Relaxed structures from a DFT study of Cu substituting for Al at the Σ9 (221)[1-10] symmetric tilt grain boundary in CsCl-type RuAl

They can include metastable forms and reference structures, such as a clean host or a free molecule. Learned potentials proposed many of the starting structures, and made any amorphous part.

A slab (Al71CuRu72, net moment 8.8 μB), relaxed in r2SCAN with the first 21 atoms held:
144
Lattice="6.328 6.328 0 -6.328 6.328 0 0 0 36.23" pbc="T T F"
Al -2.109 6.254 15.664
Al 2.109 6.254 15.664
Al 0 12.582 15.664
Ru -4.219 7.867 16.067
Ru 0 7.867 16.067
Ru 4.219 7.867 16.067
Ru -2.109 4.2 17.331
Ru 2.109 4.2 17.331
Al -4.219 5.71 17.33
Al 0 5.71 17.33
Al 4.219 5.71 17.33
Ru 0 10.528 17.331
Al 0 2.807 17.37
Al -2.109 9.135 17.37
Al 2.109 9.135 17.37
Ru -4.219 7.859 18.601
Ru 0 7.859 18.601
Ru 4.219 7.859 18.601
Al -2.109 6.256 18.995
Al 2.109 6.256 18.995
Al 0 12.584 18.995
Ru -4.22 4.91 6.504
Ru 0.004 5.004 6.504
Ru 4.213 5.004 6.504
Al 0.038 0.096 6.813
Al -2.149 6.423 6.813
Al 2.109 6.512 6.831
Ru -4.219 7.725 7.26
Ru -0.031 7.704 7.293
Ru 4.249 7.705 7.292
Cu 2.109 9.029 7.692
Al 0.021 2.733 7.776
Al -2.132 9.061 7.775
Ru -2.102 4.176 8.015
Ru 2.108 4.237 8.025
Ru -0.01 10.505 8.015
Al -4.219 5.647 8.824
Al -0.007 5.651 8.855
Al 4.224 5.651 8.854
Ru 0.007 0.683 9.283
Ru -2.118 7.011 9.283
Ru 2.108 7.032 9.298
Al -2.1 2.11 9.748
Al 2.109 2.116 9.735
Al -0.011 8.438 9.748
Ru 0.003 3.495 10.206
Ru -2.113 9.823 10.206
Ru 2.108 9.803 10.171
Al -2.115 4.869 10.667
Al 2.109 4.874 10.671
Al 0.005 11.197 10.667
Ru -4.218 6.314 11.222
Ru 0.003 6.318 11.232
Ru 4.215 6.318 11.232
Al 0 1.434 11.777
Al -2.109 7.762 11.777
Al 2.109 7.767 11.786
Ru -2.111 2.815 12.233
Ru 2.109 2.809 12.23
Ru 0.002 9.143 12.233
Al 0.001 4.178 12.687
Al -2.111 10.506 12.688
Al 2.109 10.509 12.671
Ru -2.108 5.63 13.166
Ru 2.108 5.63 13.169
Ru -0.003 11.958 13.166
Al -4.219 7.007 13.647
Al 0 7.01 13.651
Al 4.218 7.01 13.651
Ru -0.001 2.109 14.398
Ru -2.107 8.437 14.398
Ru 2.11 8.441 14.4
Al -2.108 3.613 14.675
Al 2.11 3.611 14.674
Al 0 9.941 14.676
Ru -4.218 4.896 15.137
Ru 0.001 4.896 15.141
Ru 4.218 4.896 15.141
Ru -4.218 4.89 19.518
Ru 0 4.89 19.518
Ru 4.219 4.89 19.518
Al -2.109 3.607 19.982
Al 2.109 3.608 19.982
Al 0 9.935 19.982
Ru 0 2.097 20.279
Ru -2.11 8.425 20.278
Ru 2.109 8.425 20.278
Al -4.219 6.988 21.029
Al 0 6.988 21.029
Al 4.218 6.988 21.029
Ru -2.11 5.623 21.489
Ru 2.109 5.623 21.489
Ru -0.001 11.951 21.489
Al 0 4.188 21.975
Al -2.11 10.516 21.975
Al 2.109 10.516 21.975
Ru -2.109 2.798 22.42
Ru 2.109 2.797 22.42
Ru 0 9.125 22.42
Al 0 1.427 22.899
Al -2.109 7.755 22.899
Al 2.109 7.755 22.899
Ru -4.219 6.321 23.477
Ru -0.001 6.321 23.477
Ru 4.218 6.321 23.477
Al -2.109 4.882 23.955
Al 2.109 4.882 23.955
Al 0 11.209 23.955
Ru 0 3.506 24.443
Ru -2.109 9.834 24.443
Ru 2.11 9.834 24.443
Al -2.109 2.122 24.914
Al 2.11 2.122 24.914
Al 0 8.45 24.914
Ru 0.001 0.68 25.411
Ru -2.109 7.008 25.411
Ru 2.11 7.008 25.411
Al -4.218 5.585 25.973
Al 0 5.585 25.973
Al 4.219 5.585 25.973
Ru -2.109 4.216 26.447
Ru 2.109 4.216 26.447
Ru 0 10.544 26.447
Al 0 2.787 26.903
Al -2.109 9.115 26.903
Al 2.109 9.115 26.903
Ru -4.219 7.711 27.359
Ru 0 7.711 27.359
Ru 4.219 7.711 27.359
Al 0 0 27.901
Al -2.109 6.328 27.901
Al 2.109 6.328 27.901
Ru -4.219 4.894 28.494
Ru 0 4.894 28.494
Ru 4.218 4.894 28.494
Al -2.109 3.473 28.87
Al 2.109 3.473 28.87
Al 0 9.801 28.87
Ru 0 2.109 29.372
Ru -2.109 8.437 29.372
Ru 2.11 8.437 29.372
Al -4.219 7.09 29.735
Al 0 7.09 29.735
Al 4.218 7.09 29.735

A slab (Al71CuRu72, net moment 8.2 μB), relaxed in r2SCAN with the first 21 atoms held:
144
Lattice="6.328 6.328 0 -6.328 6.328 0 0 0 36.23" pbc="T T F"
Al -2.109 6.254 15.664
Al 2.109 6.254 15.664
Al 0 12.582 15.664
Ru -4.219 7.867 16.067
Ru 0 7.867 16.067
Ru 4.219 7.867 16.067
Ru -2.109 4.2 17.331
Ru 2.109 4.2 17.331
Al -4.219 5.71 17.33
Al 0 5.71 17.33
Al 4.219 5.71 17.33
Ru 0 10.528 17.331
Al 0 2.807 17.37
Al -2.109 9.135 17.37
Al 2.109 9.135 17.37
Ru -4.219 7.859 18.601
Ru 0 7.859 18.601
Ru 4.219 7.859 18.601
Al -2.109 6.256 18.995
Al 2.109 6.256 18.995
Al 0 12.584 18.995
Ru -4.219 4.967 6.49
Ru 0 4.965 6.487
Ru 4.219 4.966 6.489
Al -0.001 0.104 6.807
Al -2.108 6.431 6.807
Al 2.108 6.429 6.808
Ru -4.218 7.697 7.258
Ru 0 7.699 7.258
Ru 4.218 7.698 7.258
Al 0 2.72 7.772
Al -2.109 9.048 7.772
Al 2.109 9.047 7.773
Ru -2.11 4.198 8.023
Ru 2.109 4.198 8.024
Ru 0 10.527 8.022
Al 0 5.649 8.836
Al 4.218 5.65 8.838
Al -4.219 5.65 8.838
Ru 0 0.684 9.278
Ru -2.109 7.011 9.279
Ru 2.109 7.011 9.279
Al -2.11 2.109 9.739
Al 2.109 2.109 9.739
Al 0 8.437 9.739
Ru 0 3.494 10.2
Ru -2.109 9.822 10.201
Ru 2.109 9.822 10.201
Al -2.109 4.873 10.67
Al 2.11 4.873 10.67
Al 0 11.201 10.67
Ru -4.218 6.319 11.229
Ru 0.001 6.318 11.228
Ru 4.22 6.319 11.228
Al 0 1.435 11.774
Al -2.109 7.763 11.774
Al 2.11 7.763 11.774
Ru -2.109 2.812 12.232
Ru 2.109 2.812 12.232
Ru 0 9.14 12.232
Al 0 4.18 12.684
Al -2.11 10.508 12.684
Al 2.109 10.508 12.684
Ru -2.11 5.631 13.167
Ru 2.109 5.631 13.167
Ru -0.001 11.959 13.167
Al -4.219 7.009 13.649
Al 0 7.009 13.649
Al 4.218 7.009 13.649
Ru 0.001 2.11 14.4
Ru -2.109 8.437 14.4
Ru 2.11 8.438 14.4
Al -2.108 3.612 14.674
Al 2.11 3.612 14.673
Al 0 9.94 14.674
Ru -4.218 4.896 15.141
Ru 0 4.896 15.14
Ru 4.219 4.896 15.14
Ru -4.219 4.889 19.518
Ru 0 4.889 19.517
Ru 4.218 4.889 19.517
Al -2.111 3.606 19.982
Al 2.108 3.608 19.982
Al 0 9.934 19.982
Ru 0 2.098 20.278
Ru -2.112 8.426 20.277
Ru 2.108 8.423 20.283
Al -4.221 6.988 21.032
Al -0.001 6.988 21.028
Al 4.215 6.988 21.028
Ru -2.111 5.623 21.488
Ru 2.107 5.626 21.491
Ru -0.005 11.951 21.488
Al -0.005 4.187 21.974
Al -2.111 10.516 21.974
Al 2.106 10.516 21.975
Ru -2.115 2.794 22.42
Ru 2.106 2.8 22.421
Ru 0 9.122 22.42
Al -0.004 1.424 22.897
Al 2.106 7.742 22.936
Al -2.112 7.751 22.897
Ru -4.223 6.32 23.479
Ru 0 6.32 23.475
Ru 4.21 6.321 23.475
Al -2.113 4.882 23.949
Al -0.004 11.21 23.95
Al 2.105 4.897 23.959
Ru 0 3.504 24.439
Ru -2.117 9.831 24.439
Ru 2.105 9.832 24.443
Al -2.119 2.119 24.902
Al 2.105 2.118 24.91
Al 0.002 8.446 24.903
Ru -0.009 0.682 25.411
Ru -2.109 7.01 25.41
Ru 2.106 6.988 25.522
Al -4.223 5.598 25.968
Al -0.014 5.578 25.963
Al 4.224 5.577 25.963
Ru -2.115 4.213 26.44
Ru 2.105 4.227 26.443
Ru -0.003 10.541 26.44
Al -0.01 2.781 26.893
Al -2.11 9.109 26.892
Al 2.104 9.157 26.901
Ru 0.028 7.71 27.339
Ru 4.18 7.709 27.338
Ru -4.224 7.73 27.354
Al -2.107 6.341 27.892
Al 6.314 6.34 27.893
Cu 2.103 6.258 28.091
Ru -4.224 4.935 28.497
Ru -0.032 4.866 28.45
Ru 4.238 4.865 28.45
Al -2.134 3.49 28.872
Al 2.102 3.507 28.873
Al 0.013 9.82 28.873
Ru 2.103 8.503 29.333
Ru -0.032 2.109 29.355
Ru -2.089 8.438 29.355
Al -4.225 7.138 29.734
Al 0.073 7.063 29.697
Al 4.133 7.063 29.697
